Relaxed structures: I41/amd Mo2N(001) on P63mc CdS(10-10)

5 cells of Mo2N(001) on 3 of CdS(10-10), with [100] along [1-210]; the film is strained by −2.5% and −4.7% in the plane and +6.8% along its normal. The learned potential PET-MAD placed the film on the substrate, for up to three pairs of terminations. DFT then relaxed up to 6 Å on each side of the interface, with the rest of the substrate held and the rest of the film rigid, and the same atoms of each slab alone.

The strained slab of I41/amd Mo2N(001) alone (60 Mo and 30 N atoms), relaxed in r2SCAN+rVV10:
90
Lattice="4.1492 0 0 0 20.2823 0 0 0 24" pbc="T T F"
N 0.098 1.772 6.612
N 0.098 5.829 6.612
N 0.098 9.886 6.612
N 0.098 13.942 6.612
N 0.098 17.998 6.612
Mo 2.171 1.769 6.996
Mo 0.081 3.8 7.023
Mo 2.172 5.827 6.996
Mo 0.081 7.857 7.024
Mo 2.171 9.882 6.996
Mo 0.081 11.913 7.024
Mo 2.171 13.939 6.996
Mo 0.08 15.97 7.024
Mo 2.171 17.997 6.996
Mo 0.081 20.026 7.024
Mo 0.087 1.772 8.848
Mo 2.17 3.8 8.779
Mo 0.087 5.827 8.848
Mo 2.17 7.856 8.78
Mo 0.087 9.884 8.849
Mo 2.17 11.912 8.779
Mo 0.086 13.941 8.849
Mo 2.17 15.969 8.779
Mo 0.087 17.997 8.849
Mo 2.17 20.025 8.78
N 2.159 1.771 9.044
N 2.159 5.828 9.044
N 2.159 9.884 9.044
N 2.159 13.941 9.044
N 2.159 17.997 9.044
Mo 0.088 3.801 10.896
Mo 0.088 7.858 10.897
Mo 0.088 11.914 10.897
Mo 0.088 15.97 10.897
Mo 0.088 20.027 10.897
N 2.163 3.799 10.975
N 2.163 7.855 10.975
N 2.163 11.912 10.975
N 2.163 15.968 10.975
N 2.163 20.024 10.975
Mo 2.149 1.77 11.205
Mo 2.149 5.826 11.205
Mo 2.149 9.883 11.205
Mo 2.149 13.939 11.205
Mo 2.149 17.996 11.205
Mo 0.095 1.775 12.859
Mo 0.095 5.831 12.859
Mo 0.095 9.888 12.859
Mo 0.095 13.944 12.859
Mo 0.095 18.001 12.859
N 0.071 3.804 13.002
N 0.071 7.861 13.002
N 0.071 11.917 13.002
N 0.071 15.974 13.002
N 0.071 20.03 13.002
Mo 2.151 3.79 13.169
Mo 2.151 7.846 13.169
Mo 2.151 11.902 13.169
Mo 2.151 15.959 13.169
Mo 2.151 20.015 13.169
N 0.074 1.764 14.964
N 0.074 5.821 14.964
N 0.074 9.877 14.964
N 0.074 13.934 14.964
N 0.074 17.99 14.964
Mo 2.146 1.771 15.081
Mo 2.146 5.827 15.081
Mo 2.146 9.884 15.081
Mo 2.146 13.94 15.081
Mo 2.146 17.997 15.081
Mo 0.065 3.791 15.195
Mo 0.065 7.848 15.195
Mo 0.065 11.904 15.195
Mo 0.065 15.961 15.195
Mo 0.065 20.017 15.195
Mo 0.058 1.746 17.004
Mo 2.186 3.799 16.976
Mo 0.058 5.803 17.004
Mo 2.186 7.856 16.976
Mo 0.058 9.859 17.004
Mo 2.186 11.912 16.976
Mo 0.058 13.916 17.004
Mo 2.186 15.969 16.976
Mo 0.058 17.972 17.004
Mo 2.186 20.025 16.976
N 2.128 1.774 17.384
N 2.128 5.83 17.384
N 2.128 9.887 17.384
N 2.128 13.943 17.384
N 2.128 18 17.384
